Relaxed crystal structures

Y6Ag4Hg3O14 (P63/m), relaxed in r2SCAN:
{"group": "P6_3/m", "cell": {"a": 9.287, "c": 12.576}, "sites": [["Y", "12i", 0.286, 0.8582, 0.001], ["Hg", "6h", 0.2166, 0.2702, 0.25], ["Ag", "6h", 0.4808, 0.1031, 0.25], ["Ag", "2c", "1/3", "2/3", 0.25], ["O", "12i", 0.2177, 0.272, 0.0943], ["O", "12i", 0.4747, 0.0977, 0.0859], ["O", "4f", "1/3", "2/3", 0.085]]}

CaHgO2 (R-3m), relaxed in PBE0:
{"group": "R-3m", "cell": {"a": 3.599, "c": 18.655}, "sites": [["Hg", "3a", 0, 0, 0], ["Ca", "3b", 0, 0, 0.5], ["O", "6c", 0, 0, 0.1048]]}
